Relaxed crystal structures

Th3NiAs6 (P4/nmm), relaxed in r2SCAN:
{"group": "P4/nmm", "origin": 2, "cell": {"a": 4.092, "c": 26.731}, "sites": [["Th", "2c", 0.25, 0.25, 0.0909], ["Th", "2c", 0.25, 0.25, 0.7684], ["Th", "2c", 0.25, 0.25, 0.4118], ["Ni", "2b", 0.75, 0.25, 0.5], ["As", "2a", 0.75, 0.25, 0], ["As", "4f", 0.75, 0.25, 0.3232], ["As", "2c", 0.25, 0.25, 0.2053], ["As", "2c", 0.25, 0.25, 0.8829], ["As", "2c", 0.25, 0.25, 0.5473]]}

Th3NiAs6 (P21/m), relaxed in r2SCAN:
{"group": "P2_1/m", "cell": {"a": 4.099, "b": 4.095, "c": 26.784, "beta": 89.57}, "sites": [["Th", "2e", 0.27, 0.25, 0.0933], ["Th", "2e", 0.2373, 0.25, 0.7672], ["Th", "2e", 0.2545, 0.25, 0.4123], ["Ni", "2e", 0.7496, 0.25, 0.5001], ["As", "2e", 0.8012, 0.25, 0.0014], ["As", "2e", 0.7589, 0.25, 0.3241], ["As", "2e", 0.7415, 0.25, 0.676], ["As", "2e", 0.2646, 0.25, 0.2064], ["As", "2e", 0.2349, 0.25, 0.8815], ["As", "2e", 0.2474, 0.25, 0.547]]}

Ni3Sn10As10 (P3m1), relaxed in r2SCAN:
{"group": "P3m1", "cell": {"a": 4.045, "c": 35.553}, "sites": [["Ni", "1b", "1/3", "2/3", 0], ["As", "1c", "2/3", "1/3", 0.0034], ["Ni", "1a", 0, 0, 0.031], ["Ni", "1a", 0, 0, 0.961], ["Sn", "1b", "1/3", "2/3", 0.075], ["As", "1c", "2/3", "1/3", 0.122], ["Sn", "1a", 0, 0, 0.1693], ["As", "1b", "1/3", "2/3", 0.2154], ["Sn", "1c", "2/3", "1/3", 0.2633], ["As", "1a", 0, 0, 0.3097], ["Sn", "1b", "1/3", "2/3", 0.357], ["As", "1c", "2/3", "1/3", 0.4038], ["Sn", "1a", 0, 0, 0.451], ["As", "1b", "1/3", "2/3", 0.4966], ["Sn", "1c", "2/3", "1/3", 0.5451], ["As", "1a", 0, 0, 0.5901], ["Sn", "1b", "1/3", "2/3", 0.6386], ["As", "1c", "2/3", "1/3", 0.6862], ["Sn", "1a", 0, 0, 0.7314], ["As", "1b", "1/3", "2/3", 0.7853], ["Sn", "1c", "2/3", "1/3", 0.8263], ["As", "1a", 0, 0, 0.8898], ["Sn", "1b", "1/3", "2/3", 0.9274]]}

Pa3NiAs6 (P4/nmm), relaxed in r2SCAN:
{"group": "P4/nmm", "origin": 2, "cell": {"a": 4.006, "c": 25.308}, "sites": [["Pa", "2c", 0.25, 0.25, 0.0896], ["Pa", "2c", 0.25, 0.25, 0.7672], ["Pa", "2c", 0.25, 0.25, 0.4107], ["Ni", "2b", 0.75, 0.25, 0.5], ["As", "2a", 0.75, 0.25, 0], ["As", "4f", 0.75, 0.25, 0.3222], ["As", "2c", 0.25, 0.25, 0.2057], ["As", "2c", 0.25, 0.25, 0.8834], ["As", "2c", 0.25, 0.25, 0.5539]]}

Th9Ni2As9 (I4/mmm), relaxed in r2SCAN:
{"group": "I4/mmm", "cell": {"a": 4.255, "c": 55.242}, "sites": [["Ni", "4d", 0, 0.5, 0.25], ["Th", "2a", 0, 0, 0], ["As", "2b", 0, 0, 0.5], ["As", "4e", 0, 0, 0.0544], ["Th", "4e", 0, 0, 0.1086], ["As", "4e", 0, 0, 0.1618], ["Th", "4e", 0, 0, 0.2151], ["Th", "4e", 0, 0, 0.4457], ["As", "4e", 0, 0, 0.3907], ["Th", "4e", 0, 0, 0.3358], ["As", "4e", 0, 0, 0.2765]]}

Th7Ni3As14 (Imm2), relaxed in r2SCAN:
{"group": "Imm2", "cell": {"a": 4.086, "b": 4.106, "c": 62.879}, "sites": [["Ni", "2b", 0, 0.5, 0], ["Ni", "2b", 0, 0.5, 0.4994], ["Ni", "2b", 0, 0.5, 0.4248], ["Th", "2a", 0, 0, 0.5388], ["Th", "2a", 0, 0, 0.1148], ["Th", "2a", 0, 0, 0.6745], ["Th", "2a", 0, 0, 0.2521], ["Th", "2a", 0, 0, 0.8118], ["Th", "2a", 0, 0, 0.3886], ["Th", "2a", 0, 0, 0.96], ["As", "2a", 0, 0, 0.0205], ["As", "2a", 0, 0, 0.6259], ["As", "2a", 0, 0, 0.1633], ["As", "2a", 0, 0, 0.7632], ["As", "2a", 0, 0, 0.3006], ["As", "2a", 0, 0, 0.9049], ["As", "2a", 0, 0, 0.4416], ["As", "2a", 0, 0, 0.4824], ["As", "2b", 0, 0.5, 0.0758], ["As", "2b", 0, 0.5, 0.5758], ["As", "2b", 0, 0.5, 0.2133], ["As", "2b", 0, 0.5, 0.7133], ["As", "2b", 0, 0.5, 0.3508], ["As", "2b", 0, 0.5, 0.8508]]}

Ac3NiAs6 (P21/m), relaxed in r2SCAN:
{"group": "P2_1/m", "cell": {"a": 4.317, "b": 4.325, "c": 27.447, "beta": 96.88}, "sites": [["Ac", "2e", 0.319, 0.25, 0.087], ["Ac", "2e", 0.5609, 0.25, 0.7705], ["Ac", "2e", 0.1816, 0.25, 0.4101], ["Ni", "2e", 0.7888, 0.25, 0.4994], ["As", "2e", 0.7544, 0.25, -0.0003], ["As", "2e", 0.6376, 0.25, 0.3202], ["As", "2e", 1.0229, 0.25, 0.6829], ["As", "2e", -0.0916, 0.25, 0.1827], ["As", "2e", 0.1496, 0.25, 0.8641], ["As", "2e", 0.3055, 0.25, 0.5399]]}
